Relaxed surfaces of LaN (I4mm)

Miller indices refer to the conventional cell with roughly a = 3.7 Å, c = 5.5 Å. A slab's termination, or an adsorbate's site, needn't be the most stable one. Unless it was free, the lattice is the bulk crystal's, which may come from another functional.

A (105) slab (15 La and 15 N atoms), relaxed in r2SCAN with the first 14 atoms held:
30
Lattice="3.6869 0 0 -1.8435 9.6234 0 0 0 30.7171" pbc="T T F"
La 0 5.117 12.059
N 1.843 3.265 12.3
La 0 1.586 13.119
N 0 9.357 13.359
La 1.843 7.678 14.179
N 0 5.825 14.419
La 1.843 4.147 15.238
N 0 2.294 15.479
La 1.843 0.615 16.298
N 1.843 8.386 16.539
La 0 6.707 17.358
N 1.843 4.855 17.598
La 0 3.176 18.418
N 1.843 1.324 18.658
La 1.843 9.442 7.916
N 0 8.089 8.39
La 1.843 6.018 8.956
N 0 4.445 9.558
N 0 0.764 10.001
La 1.843 2.65 9.997
La 0 8.631 10.969
N 1.843 6.844 11.149
La 1.843 9.203 19.487
N 0.001 7.442 19.678
La 1.843 5.694 20.615
N 0.001 3.833 20.668
La 1.843 2.188 21.486
N 0.001 0.606 21.679
N 1.844 7.022 22.48
La 0 8.307 22.603

A (215) slab (15 La and 15 N atoms), relaxed in r2SCAN with the first 10 atoms held:
30
Lattice="6.4525 0 0 -1.1858 6.3426 0 0 0 28.7112" pbc="T T F"
La 1.179 4.379 12.414
N 3.289 0.484 12.622
La 4.472 2.716 13.333
N 5.396 5.164 13.541
La 1.312 1.054 14.251
N 2.236 3.501 14.46
La 3.419 5.734 15.17
N 5.528 1.839 15.379
La 0.259 4.072 16.089
N 2.368 0.177 16.297
La 0.049 0.329 7.865
N 0.887 2.308 8.532
La 2.036 4.585 8.717
N 4.67 0.588 9.156
N 0.058 5.46 9.592
La 5.394 3 9.745
La 2.2 1.382 10.5
N 3.03 3.823 10.634
La 4.25 6.08 11.462
N -0.016 2.146 11.669
La 3.506 2.415 17.008
N 4.528 4.81 17.159
La 0.285 0.816 17.97
N 1.316 3.102 18.14
La 2.445 5.375 18.867
N 4.461 1.51 19.002
N 0.321 6.165 19.669
La 5.692 4.004 19.787
La 2.774 1.966 20.485
N 3.553 4.065 20.48

A (116) slab (30 La and 30 N atoms), relaxed in r2SCAN with the first 22 atoms held:
60
Lattice="8.2959 0 0 0 10.4281 0 0 0 28.6791" pbc="T T F"
La 4.297 2.607 12.166
La 4.297 7.821 12.166
N 1.739 2.607 12.751
N 1.739 7.821 12.751
La 1.84 0 13.036
La 1.84 5.214 13.036
N 7.577 0 13.62
N 7.577 5.214 13.62
La 7.678 2.607 13.905
La 7.678 7.821 13.905
N 5.119 2.607 14.489
N 5.119 7.821 14.489
La 5.22 0 14.774
La 5.22 5.214 14.774
N 2.661 0 15.359
N 2.661 5.214 15.359
La 2.762 2.607 15.643
La 2.762 7.821 15.643
N 0.203 2.607 16.228
N 0.203 7.821 16.228
La 0.304 0 16.513
La 0.304 5.214 16.513
La 8.085 0.002 7.915
N 6.102 10.426 8.68
La 5.741 2.816 8.757
La 5.741 7.612 8.759
N 5.619 5.214 8.986
La 3.479 0 9.562
N 3.641 2.581 9.633
N 3.641 7.846 9.636
La 3.36 5.213 9.676
N 0.833 -0.001 9.842
La 0.994 2.721 10.504
La 0.994 7.707 10.504
N 1.004 5.215 10.615
N 6.8 2.601 10.886
N 6.799 7.826 10.889
La 6.764 0 11.218
La 6.775 5.214 11.244
N 4.172 0 11.785
N 4.193 5.211 11.967
N 6.098 10.414 17.124
N 6.104 5.191 17.223
La 6.052 2.601 17.36
La 6.078 7.838 17.516
N 3.491 2.556 17.852
N 3.534 7.797 17.853
La 3.653 5.285 18.369
La 3.643 10.382 18.373
N 1.105 5.18 18.764
N 1.098 10.312 18.772
La 1.294 2.653 19.003
La 1.184 7.825 19.103
N 7.285 2.572 19.392
La 7.022 5.017 19.829
N 7.227 7.768 19.771
La 7.068 0.191 19.856
N 4.938 9.882 20.221
N 4.893 5.74 20.266
La 5.234 7.812 21.075

A (111) slab (14 La and 14 N atoms), relaxed in r2SCAN with the first 12 atoms held:
28
Lattice="5.2141 0 0 -2.607 6.1157 0 0 0 31.0977" pbc="T T F"
N 2.607 6.109 12.537
La 2.607 0.266 12.665
N 2.607 2.495 13.716
La 0 2.768 13.845
N 0 4.997 14.895
La 2.607 5.27 15.024
N 0 1.384 16.074
La 2.607 1.657 16.203
N 2.607 3.886 17.253
La 0 4.159 17.382
N 2.607 0.272 18.432
La 0 0.546 18.561
La 2.607 2.721 8.018
N 0 2.784 8.269
N 2.607 4.694 9.189
La 0 4.922 9.153
N 2.607 1.361 10.029
La 0 1.366 10.155
N 0 3.755 11.473
La 2.607 3.867 11.48
N 0 2.707 19.718
La 2.607 3.056 19.682
N 2.607 5.225 21.071
La 0 5.53 21.073
N 2.607 2.009 21.946
La 0 1.858 21.995
N 0 3.993 22.863
La 2.607 4.009 23.124

A (001) slab (6 La and 6 N atoms), relaxed in r2SCAN with the first 4 atoms held:
12
Lattice="3.6869 0 0 0 3.6869 0 0 0 29.7726" pbc="T T F"
N 0 0 13.352
La 1.843 1.843 13.654
N 1.843 1.843 16.118
La 0 0 16.42
La 1.843 1.843 8.136
N 0 0 8.28
N 1.843 1.843 10.554
La 0 0 10.784
La 1.843 1.843 19.095
N 0 0 19.169
N 1.843 1.843 21.477
La 0 0 21.655

A (116) slab (15 La and 15 N atoms), relaxed in r2SCAN with the first 10 atoms held:
30
Lattice="5.2141 0 0 0 8.2959 0 0 0 28.0946" pbc="T T F"
N 2.607 5.119 12.166
La 0 5.22 12.451
N 0 2.661 13.036
La 2.607 2.762 13.32
N 2.607 0.203 13.905
La 0 0.304 14.19
N 0 6.041 14.774
La 2.607 6.142 15.059
N 2.607 3.584 15.643
La 0 3.684 15.928
La 2.607 0.795 8.2
N 0 0.667 8.423
La 0 6.767 9.064
N 2.607 6.947 9.167
La 2.607 4.427 9.909
N 0 4.459 10.063
N 2.607 1.845 10.306
La 0 1.916 10.555
La 2.607 7.737 11.539
N 0 7.668 11.634
La 2.607 1.17 16.686
N 0 1.19 16.845
La 0 6.987 17.795
N 2.607 6.915 17.966
N 0 4.424 18.165
La 2.607 4.443 18.418
N 2.607 1.918 19.028
La 0 2.059 19.196
N 0 8.104 19.86
La 2.607 8.067 20.067
